Relaxed structures: Fm-3m TaC(100) on Cmcm TiSi2(001)

10 cells of TaC(100) on 4 of TiSi2(001), with [01-3] along [100]; the film is strained by +0.0% and −4.2% in the plane and +0.7% along its normal. The learned potential PET-MAD placed the film on the substrate, for up to three pairs of terminations. DFT then relaxed up to 6 Å on each side of the interface, with the rest of the substrate held and the rest of the film rigid, and the same atoms of each slab alone.

The interface (60 C, 56 Si, 60 Ta and 28 Ti atoms), relaxed in r2SCAN+rVV10:
204
Lattice="-7.0448 0 0 0 -13.5011 0 0 0 38.4" pbc="T T F"
Si -5.283 -12.908 7.084
Si -1.761 -12.908 7.084
Si -3.522 -6.157 7.084
Si 0 -6.157 7.084
Si -3.523 -10.126 7.235
Si -0.001 -10.126 7.235
Si -5.284 -3.376 7.235
Si -1.762 -3.376 7.235
Ti -5.282 -8.126 7.284
Ti -1.759 -8.126 7.284
Ti -7.043 -1.375 7.284
Ti -3.521 -1.375 7.284
Si -5.28 -10.113 8.942
Si -1.758 -10.113 8.942
Si -7.041 -3.363 8.942
Si -3.519 -3.363 8.942
Ti -7.044 -12.127 8.968
Ti -3.521 -12.127 8.968
Si -7.044 -7.538 9.001
Si -3.522 -7.538 9.001
Ti -5.283 -5.376 8.968
Ti -1.76 -5.376 8.968
Si -5.283 -0.788 9.001
Si -1.76 -0.788 9.001
Si -5.284 -12.688 10.755
Si -1.762 -12.688 10.755
Si -3.523 -10.134 10.758
Si 0 -10.134 10.758
Ti -5.283 -8.152 10.783
Ti -1.761 -8.152 10.783
Si -3.523 -5.938 10.755
Si -0.001 -5.938 10.755
Si -5.284 -3.383 10.758
Si -1.761 -3.383 10.758
Ti -3.522 -1.401 10.783
Ti 0 -1.401 10.783
Ti -3.522 -12.109 12.516
Ti 0 -12.109 12.516
Si -5.284 -10.122 12.516
Si -1.761 -10.122 12.516
Si -3.522 -7.539 12.516
Si 0 -7.539 12.516
Ti -5.284 -5.359 12.516
Ti -1.761 -5.359 12.516
Si -3.522 -3.372 12.516
Si 0 -3.372 12.516
Si -5.284 -0.788 12.516
Si -1.761 -0.788 12.516
Ti -5.302 -8.14 14.287
Ti -1.79 -8.141 14.293
Si -3.52 -5.989 14.264
Si -0.019 -5.963 14.251
Si -5.263 -3.369 14.268
Si -1.753 -3.377 14.273
Ti -7.015 -1.376 14.271
Ti -3.503 -1.383 14.306
Si -5.285 -12.724 14.351
Si -1.752 -12.723 14.359
Si -3.554 -10.139 14.355
Si -0.012 -10.147 14.369
Ti -5.294 -5.404 15.934
Si -0.048 -7.511 16.04
Ti -1.766 -5.371 15.983
Si -7.011 -3.363 16.032
Si -3.587 -7.492 16.096
Si -3.478 -3.408 16.086
Si -1.665 -0.865 16.093
Si -5.238 -0.816 16.113
Ti -7.032 -12.133 16.227
Ti -3.541 -12.107 16.172
Si -5.304 -10.102 16.203
Si -1.829 -10.067 16.16
Si -0.005 -5.856 17.738
Si -5.266 -3.575 17.694
Ti -5.493 -8.074 17.844
Ti -1.821 -7.901 17.812
Si -1.666 -3.501 17.779
Ti -3.375 -1.461 17.795
Si -1.798 -12.845 17.922
Si -0.13 -10.06 17.903
Si -3.739 -5.951 17.897
Ti -6.864 -1.518 17.931
Si -5.125 -12.901 18.118
Si -3.535 -9.87 18.148
C -2.253 -0.326 19.466
C -5.056 -12.415 20.082
C -2.133 -7.064 20.143
C -0.783 -11.105 20.202
C -3.562 -9.807 20.232
C -6.325 -8.359 20.184
C -0.805 -4.332 20.24
C -3.634 -2.952 20.18
C -6.472 -1.629 20.154
Ta -5.714 -10.39 20.322
Ta -1.452 -9.111 20.345
Ta -4.21 -7.663 20.324
Ta -0.05 -6.362 20.288
C -5.004 -5.668 20.291
Ta -2.914 -4.996 20.336
Ta -5.718 -3.655 20.33
Ta -1.542 -2.34 20.3
Ta -0.12 -13.108 20.381
Ta -2.852 -11.799 20.372
Ta -4.409 -0.939 20.351
C -0.081 -13.116 22.501
Ta -5.017 -12.44 22.51
C -2.901 -11.766 22.5
Ta -0.788 -11.096 22.522
C -5.709 -10.405 22.479
Ta -3.581 -9.741 22.502
C -1.463 -9.057 22.506
Ta -6.392 -8.374 22.483
C -4.289 -7.713 22.498
Ta -2.16 -7.033 22.492
C -0.061 -6.352 22.514
Ta -5.005 -5.687 22.515
C -2.898 -5.002 22.485
Ta -0.793 -4.329 22.52
C -5.719 -3.659 22.509
Ta -3.606 -2.96 22.504
C -1.503 -2.309 22.488
Ta -6.45 -1.636 22.482
C -4.324 -0.962 22.517
Ta -2.205 -0.293 22.598
Ta -0.08 -13.109 24.702
C -5.012 -12.431 24.743
Ta -2.893 -11.75 24.713
Ta -5.715 -10.408 24.717
C -3.602 -9.732 24.747
Ta -1.484 -9.057 24.726
C -6.414 -8.382 24.744
Ta -4.297 -7.705 24.731
C -2.186 -7.034 24.742
Ta -0.083 -6.359 24.741
Ta -2.897 -5.012 24.714
Ta -5.718 -3.662 24.724
Ta -1.49 -2.318 24.724
C -6.425 -1.637 24.747
Ta -4.317 -0.957 24.721
C -0.783 -11.081 24.758
C -5.011 -5.683 24.755
C -0.782 -4.337 24.756
C -3.606 -2.986 24.754
C -2.195 -0.284 24.75
C -0.079 -13.109 26.979
Ta -5.01 -12.434 26.979
C -2.897 -11.759 26.979
Ta -0.784 -11.084 26.979
C -5.715 -10.409 26.979
Ta -3.602 -9.734 26.979
C -1.488 -9.059 26.979
Ta -6.419 -8.383 26.979
C -4.306 -7.708 26.979
Ta -2.193 -7.033 26.979
C -0.079 -6.358 26.979
Ta -5.01 -5.683 26.979
C -2.897 -5.008 26.979
Ta -0.784 -4.333 26.979
C -5.715 -3.658 26.979
Ta -3.602 -2.983 26.979
C -1.488 -2.308 26.979
Ta -6.419 -1.633 26.979
C -4.306 -0.958 26.979
Ta -2.193 -0.283 26.979
Ta -0.08 -13.109 29.161
C -5.012 -12.435 29.244
Ta -2.897 -11.758 29.161
C -0.785 -11.085 29.244
Ta -5.715 -10.408 29.161
C -3.603 -9.735 29.244
Ta -1.488 -9.058 29.161
C -6.421 -8.384 29.244
Ta -4.306 -7.708 29.161
C -2.194 -7.034 29.244
Ta -0.08 -6.358 29.161
C -5.012 -5.684 29.244
Ta -2.897 -5.008 29.161
C -0.785 -4.334 29.244
Ta -5.715 -3.658 29.161
C -3.603 -2.984 29.244
Ta -1.488 -2.308 29.161
C -6.421 -1.634 29.244
Ta -4.306 -0.958 29.161
C -2.194 -0.284 29.244
Ta -5.006 -12.431 31.314
Ta -0.78 -11.081 31.314
Ta -3.598 -9.731 31.314
Ta -6.415 -8.381 31.314
Ta -2.189 -7.031 31.314
Ta -5.006 -5.681 31.314
Ta -0.78 -4.331 31.314
Ta -3.598 -2.981 31.314
Ta -6.415 -1.63 31.314
Ta -2.189 -0.28 31.314
C -0.075 -13.107 31.56
C -2.893 -11.757 31.56
C -5.711 -10.407 31.56
C -1.484 -9.057 31.56
C -4.302 -7.707 31.56
C -0.075 -6.357 31.56
C -2.893 -5.006 31.56
C -5.711 -3.656 31.56
C -1.484 -2.306 31.56
C -4.302 -0.956 31.56

The strained slab of Fm-3m TaC(100) alone (60 C and 60 Ta atoms), relaxed in r2SCAN+rVV10:
120
Lattice="-7.0448 0 0 0 -13.5011 0 0 0 25.6" pbc="T T F"
C -4.925 -12.338 7.124
C -0.698 -10.988 7.124
C -3.516 -9.638 7.124
C -6.334 -8.288 7.124
C -2.107 -6.938 7.124
C -4.925 -5.587 7.124
C -0.698 -4.237 7.124
C -3.516 -2.887 7.124
C -6.334 -1.537 7.124
C -2.107 -0.187 7.124
Ta -7.038 -13.013 7.333
Ta -2.811 -11.663 7.333
Ta -5.629 -10.313 7.333
Ta -1.402 -8.963 7.333
Ta -4.22 -7.612 7.333
Ta -7.038 -6.262 7.333
Ta -2.811 -4.912 7.333
Ta -5.629 -3.562 7.333
Ta -1.402 -2.212 7.333
Ta -4.22 -0.862 7.333
C -7.038 -13.013 9.411
C -2.811 -11.663 9.411
C -5.629 -10.313 9.411
C -1.402 -8.962 9.411
C -4.22 -7.612 9.411
C -7.038 -6.262 9.411
C -2.811 -4.912 9.411
C -5.629 -3.562 9.411
C -1.402 -2.212 9.411
C -4.22 -0.862 9.411
Ta -4.925 -12.338 9.486
Ta -0.698 -10.988 9.486
Ta -3.515 -9.638 9.486
Ta -6.333 -8.287 9.486
Ta -2.107 -6.937 9.486
Ta -4.924 -5.587 9.486
Ta -0.698 -4.237 9.486
Ta -3.516 -2.887 9.486
Ta -6.333 -1.537 9.486
Ta -2.107 -0.187 9.486
Ta -7.037 -13.012 11.643
Ta -2.81 -11.662 11.643
Ta -5.628 -10.312 11.643
Ta -1.401 -8.962 11.643
Ta -4.219 -7.612 11.643
Ta -7.037 -6.262 11.643
Ta -2.81 -4.912 11.643
Ta -5.628 -3.562 11.643
Ta -1.401 -2.211 11.643
Ta -4.219 -0.861 11.643
C -4.924 -12.337 11.707
C -0.697 -10.987 11.707
C -3.515 -9.637 11.707
C -6.333 -8.287 11.707
C -2.106 -6.937 11.707
C -4.924 -5.587 11.707
C -0.697 -4.237 11.707
C -3.515 -2.886 11.707
C -6.333 -1.536 11.707
C -2.106 -0.186 11.707
C -7.038 -13.013 13.918
Ta -4.925 -12.338 13.918
C -2.811 -11.663 13.918
Ta -0.698 -10.988 13.918
C -5.629 -10.313 13.918
Ta -3.516 -9.638 13.918
C -1.402 -8.963 13.918
Ta -6.333 -8.287 13.918
C -4.22 -7.612 13.918
Ta -2.107 -6.937 13.918
C -7.038 -6.262 13.918
Ta -4.925 -5.587 13.918
C -2.811 -4.912 13.918
Ta -0.698 -4.237 13.918
C -5.629 -3.562 13.918
Ta -3.516 -2.887 13.918
C -1.402 -2.212 13.918
Ta -6.333 -1.537 13.918
C -4.22 -0.862 13.918
Ta -2.107 -0.187 13.918
Ta -7.038 -13.013 16.101
Ta -2.812 -11.662 16.101
Ta -5.629 -10.312 16.101
Ta -1.403 -8.962 16.101
Ta -4.221 -7.612 16.101
Ta -7.038 -6.262 16.101
Ta -2.812 -4.912 16.101
Ta -5.629 -3.562 16.101
Ta -1.403 -2.212 16.101
Ta -4.221 -0.862 16.101
C -4.926 -12.339 16.183
C -0.699 -10.989 16.183
C -3.517 -9.639 16.183
C -6.335 -8.288 16.183
C -2.108 -6.938 16.183
C -4.926 -5.588 16.183
C -0.699 -4.238 16.183
C -3.517 -2.888 16.183
C -6.335 -1.538 16.183
C -2.108 -0.188 16.183
Ta -4.921 -12.335 18.253
Ta -0.694 -10.985 18.253
Ta -3.512 -9.635 18.253
Ta -6.33 -8.285 18.253
Ta -2.103 -6.935 18.253
Ta -4.921 -5.585 18.253
Ta -0.694 -4.235 18.253
Ta -3.512 -2.885 18.253
Ta -6.33 -1.534 18.253
Ta -2.103 -0.184 18.253
C -7.034 -13.011 18.5
C -2.807 -11.661 18.5
C -5.625 -10.311 18.5
C -1.398 -8.961 18.5
C -4.216 -7.611 18.5
C -7.034 -6.261 18.5
C -2.807 -4.91 18.5
C -5.625 -3.56 18.5
C -1.398 -2.21 18.5
C -4.216 -0.86 18.5
